Relaxed surfaces of LaPd5Si (P4/mmm)

Miller indices refer to the conventional cell with roughly a = 4.1 Å, c = 7.2 Å. A slab's termination, or an adsorbate's site, needn't be the most stable one. Unless it was free, the lattice is the bulk crystal's, which may come from another functional.

A (112) slab (5 La, 25 Pd and 5 Si atoms), relaxed in r2SCAN:
35
Lattice="5.766 0 0 0 9.2455 0 0 0 25.1667" pbc="T T F"
La 0 5.653 7.788
Pd 1.446 2.949 7.948
Pd 4.32 2.949 7.948
Pd 2.883 5.694 8.112
Si 0 0.979 8.238
Pd 1.443 8.262 8.374
Pd 4.323 8.262 8.374
Pd 1.464 1.177 10.153
Pd 4.302 1.177 10.153
Pd 0 3.891 10.276
La 2.883 3.866 10.308
Si 2.883 8.426 10.322
Pd 1.403 6.468 10.546
Pd 4.363 6.468 10.546
Pd 1.444 8.636 12.344
Pd 4.322 8.636 12.344
La 0 2.053 12.583
Pd 2.883 2.053 12.583
Si 0 6.676 12.583
Pd 1.444 4.716 12.823
Pd 4.322 4.716 12.823
Pd 1.403 6.884 14.621
Pd 4.363 6.884 14.621
Si 2.883 4.926 14.844
Pd 0 0.216 14.891
La 2.883 0.241 14.859
Pd 1.464 2.93 15.014
Pd 4.302 2.93 15.014
Pd 1.443 5.091 16.792
Pd 4.323 5.091 16.792
Si 0 3.128 16.928
Pd 2.883 7.659 17.054
Pd 1.446 1.158 17.219
Pd 4.32 1.158 17.219
La 0 7.7 17.379

A (111) slab (8 La, 40 Pd and 8 Si atoms), relaxed in r2SCAN:
56
Lattice="5.766 0 0 0 15.562 0 0 0 26.3512" pbc="T T F"
Si 0 2.088 8.234
Pd 1.488 0.384 8.73
Pd 4.278 0.384 8.73
La 0 13.262 8.847
La 2.883 5.724 8.893
Pd 1.441 8.184 8.866
Pd 4.325 8.184 8.866
Pd 0 5.706 9.24
Pd 2.883 13.415 9.16
Pd 1.481 3.133 9.683
Pd 4.285 3.133 9.683
Pd 1.469 10.832 9.742
Pd 4.297 10.832 9.742
Si 2.883 1.222 10.502
Si 0 9.03 10.602
Pd 1.416 14.893 11.269
Pd 4.35 14.893 11.269
Pd 1.476 7.159 11.39
Pd 4.29 7.159 11.39
Pd 0 12.355 11.746
Pd 2.883 4.628 11.755
La 2.883 12.319 11.8
La 0 4.606 11.873
Pd 1.44 1.965 12.321
Pd 4.326 1.965 12.321
Pd 1.444 9.755 12.432
Pd 4.322 9.755 12.432
Si 0 0.139 13.106
Si 2.883 7.946 13.245
Pd 1.439 13.892 13.919
Pd 4.327 13.892 13.919
Pd 1.443 6.12 14.03
Pd 4.323 6.12 14.03
La 2.883 3.479 14.478
Pd 0 3.456 14.596
La 0 11.327 14.551
Pd 2.883 11.292 14.605
Pd 1.407 0.926 14.961
Pd 4.359 0.926 14.961
Pd 1.467 8.754 15.082
Pd 4.299 8.754 15.082
Si 2.883 14.616 15.749
Si 0 6.862 15.849
Pd 1.414 12.815 16.609
Pd 4.352 12.815 16.609
Pd 1.402 4.951 16.668
Pd 4.364 4.951 16.668
Pd 2.883 2.379 17.111
Pd 0 10.232 17.191
La 0 2.361 17.458
La 2.883 10.385 17.505
Pd 1.442 15.463 17.485
Pd 4.324 15.463 17.485
Pd 1.395 7.7 17.621
Pd 4.371 7.7 17.621
Si 2.883 5.997 18.117

A (101) slab (8 La, 40 Pd and 8 Si atoms), relaxed in r2SCAN:
56
Lattice="4.0772 0 0 0 16.5958 0 0 0 29.8443" pbc="T T F"
Pd 2.039 16.159 8.011
Pd 2.039 4.304 8.706
Pd 2.039 12.543 8.675
Pd 0 1.018 9.093
Pd 0 9.271 9.133
La 0 6.382 9.354
La 0 14.603 9.378
Si 2.039 2.123 9.692
Si 2.039 10.411 9.695
Pd 0 3.44 10.341
Pd 0 11.702 10.365
Pd 2.039 8.164 10.692
Pd 2.039 16.474 10.755
Pd 2.039 5.375 11.297
Pd 2.039 13.631 11.337
Pd 2.039 2.367 12.112
Pd 2.039 10.642 12.123
Pd 0 7.218 12.389
Pd 0 15.499 12.435
La 0 4.33 13.116
Si 2.039 0.129 13.153
Si 2.039 8.422 13.152
La 0 12.605 13.153
Pd 0 1.34 13.842
Pd 0 9.615 13.858
Pd 2.039 6.233 14.213
Pd 2.039 14.522 14.233
Pd 2.039 3.304 14.907
Pd 2.039 11.573 14.937
Pd 2.039 0.355 15.611
Pd 2.039 8.644 15.631
Pd 0 5.262 15.986
Pd 0 13.538 16.002
La 0 2.273 16.692
Si 2.039 6.455 16.692
La 0 10.547 16.728
Si 2.039 14.748 16.691
Pd 0 15.974 17.409
Pd 0 7.659 17.456
Pd 2.039 4.235 17.721
Pd 2.039 12.51 17.732
Pd 2.039 1.246 18.507
Pd 2.039 9.502 18.548
Pd 2.039 14.999 19.089
Pd 2.039 6.714 19.153
Pd 0 3.175 19.479
Pd 0 11.437 19.503
Si 2.039 4.466 20.149
Si 2.039 12.754 20.152
La 0 0.274 20.467
La 0 8.495 20.49
Pd 0 5.606 20.711
Pd 0 13.859 20.751
Pd 2.039 10.573 21.139
Pd 2.039 2.334 21.17
Pd 2.039 15.314 21.834

A (001) slab (4 La, 20 Pd and 4 Si atoms), relaxed in r2SCAN with the first 10 atoms held:
28
Lattice="5.766 0 0 0 5.766 0 0 0 27.8769" pbc="T T F"
La 0 0 12.83
Pd 2.883 0 12.83
Pd 0 2.883 12.83
La 2.883 2.883 12.83
Pd 1.441 1.441 15.047
Pd 4.324 1.441 15.047
Pd 1.441 4.324 15.047
Pd 4.324 4.324 15.047
Si 2.883 0 16.443
Si 0 2.883 16.443
Pd 1.014 1.014 7.989
Pd 3.897 1.869 7.989
Pd 1.869 3.897 7.989
Pd 4.752 4.752 7.989
Si 2.883 0 9.159
Si 0 2.883 9.159
Pd 4.359 1.407 10.629
Pd 1.476 1.476 10.629
Pd 4.29 4.29 10.629
Pd 1.407 4.359 10.629
Pd 1.442 1.442 17.821
Pd 4.325 1.441 17.821
Pd 1.441 4.325 17.821
Pd 4.324 4.324 17.821
Pd 2.883 0 19.789
Pd 0 2.883 19.789
La 0 0 20.223
La 2.883 2.883 20.223

A (113) slab (12 La, 60 Pd and 12 Si atoms), relaxed in r2SCAN:
84
Lattice="5.766 0 0 0 22.5421 0 0 0 26.7317" pbc="T T F"
La 0 0.233 7.782
Pd 2.883 0.38 8.066
Pd 1.422 2.628 8.683
Pd 4.344 2.628 8.683
Pd 1.453 13.807 8.761
Pd 4.313 13.807 8.761
Si 0 4.585 8.939
Pd 1.47 6.502 8.989
Pd 4.296 6.502 8.989
Si 2.883 15.724 9.004
Pd 1.402 17.652 8.979
Pd 4.364 17.652 8.979
La 0 9.169 9.341
La 2.883 20.203 9.329
Pd 0 20.384 9.569
Pd 2.883 9.099 9.668
Pd 1.422 0.266 10.428
Pd 4.344 0.266 10.428
Pd 1.48 11.55 10.413
Pd 4.286 11.55 10.413
Si 2.883 2.296 10.613
Si 0 13.493 10.618
Pd 1.473 4.31 10.841
Pd 4.293 4.31 10.841
Pd 1.402 15.535 10.885
Pd 4.364 15.535 10.885
Pd 0 6.936 11.444
La 2.883 6.921 11.515
La 0 18.173 11.508
Pd 2.883 18.155 11.497
Pd 1.393 9.413 12.245
Pd 4.373 9.413 12.245
Pd 1.483 20.668 12.244
Pd 4.283 20.668 12.244
Si 2.883 11.334 12.437
Si 0 0.067 12.458
Pd 1.437 2.058 12.594
Pd 4.329 2.058 12.594
Pd 1.443 13.311 12.625
Pd 4.323 13.311 12.625
La 0 4.665 13.349
Pd 2.883 4.632 13.357
Pd 0 15.907 13.374
La 2.883 15.874 13.382
Pd 1.44 7.228 14.107
Pd 4.326 7.228 14.107
Pd 1.446 18.481 14.138
Pd 4.32 18.481 14.138
Si 0 9.205 14.295
Si 2.883 20.473 14.274
Pd 1.49 11.126 14.486
Pd 4.276 11.126 14.486
Pd 1.4 22.414 14.487
Pd 4.366 22.414 14.487
Pd 0 2.385 15.234
La 2.883 2.367 15.224
La 0 13.618 15.217
Pd 2.883 13.603 15.288
Pd 1.481 5.005 15.847
Pd 4.285 5.005 15.847
Pd 1.41 16.229 15.89
Pd 4.356 16.229 15.89
Si 2.883 7.047 16.113
Si 0 18.243 16.119
Pd 1.403 8.989 16.319
Pd 4.363 8.989 16.319
Pd 1.461 20.274 16.304
Pd 4.305 20.274 16.304
Pd 0 11.441 17.063
Pd 2.883 0.156 17.163
La 0 0.337 17.403
La 2.883 11.37 17.391
Si 0 4.815 17.728
Pd 1.413 14.037 17.743
Pd 4.353 14.037 17.743
Pd 1.481 2.887 17.752
Pd 4.285 2.887 17.752
Si 2.883 15.954 17.792
Pd 1.43 6.732 17.971
Pd 4.336 6.732 17.971
Pd 1.461 17.911 18.048
Pd 4.305 17.911 18.048
Pd 0 20.16 18.665
La 2.883 20.306 18.949

A (211) slab (12 La, 60 Pd and 12 Si atoms), relaxed in r2SCAN:
84
Lattice="9.1168 0 0 1.8234 14.9073 0 0 0 26.2478" pbc="T T F"
Pd 8.13 0.717 8.095
La 1.826 0.802 8.521
Pd 6.381 3.288 8.504
La 7.293 8.163 8.51
Pd 5.609 13.534 8.539
Pd 9.119 5.962 8.562
Pd 3.222 12.153 8.686
Si 10.014 12.2 8.922
Si 4.501 4.584 8.97
Pd 5.613 10.754 9.069
Pd 9.121 3.192 9.172
Pd 2.709 6.103 9.276
Pd 8.234 13.683 9.31
Pd 4.554 1.182 9.523
Pd 9.928 8.477 9.522
Pd 8.266 10.863 9.791
Pd 2.725 3.373 9.947
La 3.581 8.898 10.015
Pd 5.477 6.44 10.079
Pd 1.839 13.982 10.249
Si 0.911 4.984 10.509
Si 6.444 12.52 10.491
La 7.234 1.413 10.601
Pd 1.812 11.169 10.865
Pd 5.444 3.761 11.034
Pd 8.118 6.64 11.013
Pd 4.543 14.135 11.026
Pd 6.324 8.983 11.166
Pd 0.958 1.552 11.361
Pd 4.532 11.388 11.619
Pd 8.208 3.975 11.818
Pd 1.823 6.865 11.808
Pd 7.278 14.328 11.95
La 9.071 9.201 12.168
La 3.667 1.76 12.314
Si 6.373 5.528 12.341
Si 2.755 12.98 12.26
Pd 7.287 11.583 12.549
Pd 1.852 4.127 12.595
Pd 4.537 7.092 12.625
Pd 10.04 14.56 12.836
Pd 2.769 9.404 12.903
Pd 6.348 2.064 13.345
Pd 10.017 11.815 13.412
Pd 4.58 4.376 13.623
Pd 7.265 7.341 13.653
Pd 3.653 14.793 13.699
Si 2.744 5.94 13.907
La 5.45 9.708 13.933
Si 8.185 13.395 13.988
La 9.163 2.267 14.08
Pd 3.663 12.048 14.298
Pd 7.294 4.603 14.439
Pd 10.026 7.493 14.43
Pd 4.585 0.08 14.629
Pd 8.159 9.916 14.887
Pd 2.793 2.485 15.081
Pd 0.999 4.828 15.235
Pd 3.673 7.707 15.214
Pd 6.397 12.24 15.222
Pd 7.305 0.299 15.383
La 1.882 10.055 15.646
Si 8.206 6.484 15.739
Si 4.497 13.855 15.756
Pd 9.101 12.393 15.999
La 5.536 2.57 16.233
Pd 3.64 5.028 16.169
Pd 6.392 8.095 16.301
Pd 0.851 0.605 16.457
Pd 8.306 2.991 16.726
Pd 4.563 10.286 16.724
Pd 2.707 12.692 16.937
Pd 6.407 5.365 16.972
Pd 9.113 8.276 17.076
Pd 3.504 0.714 17.178
Si 4.616 6.884 17.278
Si 10.043 14.176 17.325
Pd 7.718 14.222 17.562
La 1.824 3.305 17.738
Pd 9.115 5.506 17.686
Pd 2.736 8.181 17.744
La 7.291 10.666 17.727
Pd 5.331 12.841 17.709
Pd 10.104 10.751 18.153

A (223) slab (9 La, 45 Pd and 9 Si atoms), relaxed in r2SCAN with the first 21 atoms held:
63
Lattice="5.766 0 0 2.883 16.8444 0 0 0 26.2526" pbc="T T F"
Pd 1.441 7.364 11.531
Pd 4.324 7.364 11.531
La 2.883 4.721 11.629
Pd 5.766 4.721 11.629
Pd 1.441 2.078 11.728
Pd 4.324 2.078 11.728
Si 2.883 0.14 12.248
Pd 4.324 15.046 12.768
Pd 7.207 15.046 12.768
Pd 2.883 12.403 12.866
La 5.766 12.403 12.866
Pd 4.324 9.76 12.965
Pd 7.207 9.76 12.965
Si 5.766 7.822 13.485
Pd 1.441 5.884 14.005
Pd 4.324 5.884 14.005
Pd 2.883 3.241 14.103
La 5.766 3.241 14.103
Pd 1.441 0.598 14.202
Pd 4.324 0.598 14.202
Si 2.883 15.504 14.722
La 5.766 15.363 7.688
Pd 1.461 1.088 8.023
Pd 4.305 1.088 8.023
Pd 2.883 15.435 7.959
Pd 4.327 12.706 8.143
Pd 7.205 12.706 8.143
Si 5.766 10.783 8.695
La 5.766 6.21 8.898
Pd 4.326 8.855 9.114
Pd 7.206 8.855 9.114
Pd 2.883 6.287 9.221
Pd 1.463 3.618 9.322
Pd 4.302 3.617 9.322
Si 5.766 1.662 9.81
Pd 4.353 16.505 10.329
Pd 7.179 16.505 10.329
La 2.883 13.904 10.372
Pd 5.766 13.916 10.351
Pd 4.302 11.235 10.563
Pd 7.23 11.235 10.563
Si 2.883 9.286 11.009
Pd 4.309 13.579 15.174
Pd 7.223 13.579 15.174
La 2.883 10.911 15.35
Pd 4.359 8.324 15.429
Pd 7.173 8.324 15.429
Pd 5.766 10.916 15.398
Si 2.883 6.363 15.92
Pd 5.766 1.686 16.517
Pd 1.479 4.357 16.457
Pd 4.287 4.357 16.457
Pd 4.315 15.96 16.627
Pd 7.217 15.96 16.627
La 2.883 1.693 16.839
Si 5.766 14.047 17.042
Pd 4.307 12.16 17.613
Pd 7.225 12.16 17.613
Pd 1.489 6.942 17.799
Pd 4.277 6.942 17.798
Pd 2.883 9.499 17.79
Si 5.766 5.189 18.048
La 5.766 9.614 18.129

A (210) slab (12 La, 60 Pd and 12 Si atoms), relaxed in r2SCAN:
84
Lattice="9.1168 0 0 0 14.4543 0 0 0 26.5802" pbc="T T F"
La 3.667 7.227 7.809
Pd 8.671 3.667 8.712
Pd 8.671 10.787 8.712
Pd 1.927 5.105 8.83
Pd 1.927 9.349 8.83
Pd 6.26 0 8.892
Pd 1.953 2.282 8.851
Pd 6.23 7.227 8.916
Pd 1.953 12.172 8.851
Si 6.362 3.62 8.999
Si 6.362 10.834 8.999
La 9.106 0 9.283
La 9.036 7.227 9.37
Pd 4.584 2.225 9.63
Pd 4.579 5.049 9.638
Pd 4.579 9.405 9.638
Pd 4.584 12.229 9.63
Pd 2.747 0 10.312
Pd 2.664 7.227 10.546
Pd 7.322 2.159 10.618
Si 2.768 3.633 10.585
Si 2.768 10.821 10.585
Pd 7.322 12.295 10.618
Pd 7.29 5.063 10.664
Pd 7.29 9.391 10.664
Pd 0.885 2.214 11.397
Pd 0.885 12.24 11.397
La 5.407 0 11.483
Pd 0.883 5.05 11.452
Pd 0.883 9.404 11.452
La 5.394 7.227 11.603
Pd 8.269 0 12.212
Pd 8.243 7.227 12.301
Pd 3.637 2.228 12.381
Si 8.236 3.612 12.386
Pd 3.587 5.031 12.427
Pd 3.587 9.423 12.427
Si 8.236 10.842 12.386
Pd 3.637 12.226 12.381
La 1.862 0 13.169
Pd 6.388 2.226 13.266
Pd 6.375 5.001 13.314
Pd 6.375 9.454 13.314
Pd 6.388 12.228 13.266
La 1.785 7.227 13.411
Pd 0.06 2.196 14.153
Si 4.528 3.615 14.194
Pd 0.009 4.999 14.199
Pd 0.009 9.456 14.199
Si 4.528 10.84 14.194
Pd 0.06 12.258 14.153
Pd 4.52 0 14.279
Pd 4.495 7.227 14.369
La 7.369 0 14.977
Pd 2.764 2.177 15.128
La 7.357 7.227 15.098
Pd 2.764 12.277 15.128
Pd 2.761 5.013 15.184
Pd 2.761 9.441 15.184
Pd 5.473 2.164 15.916
Pd 5.473 12.29 15.916
Pd 0.983 0 16.034
Si 0.879 3.594 15.995
Pd 5.441 5.068 15.962
Pd 5.441 9.386 15.962
Si 0.879 10.86 15.995
Pd 0.899 7.227 16.268
Pd 8.184 2.178 16.942
Pd 8.184 12.277 16.942
Pd 8.179 5.002 16.95
Pd 8.179 9.452 16.95
La 3.728 0 17.21
La 3.658 7.227 17.298
Si 6.402 3.607 17.581
Si 6.402 10.847 17.581
Pd 6.533 0 17.664
Pd 1.694 4.945 17.729
Pd 6.504 7.227 17.688
Pd 1.694 9.509 17.729
Pd 1.72 2.122 17.75
Pd 1.72 12.332 17.75
Pd 4.092 3.56 17.868
Pd 4.092 10.894 17.868
La 9.097 0 18.771
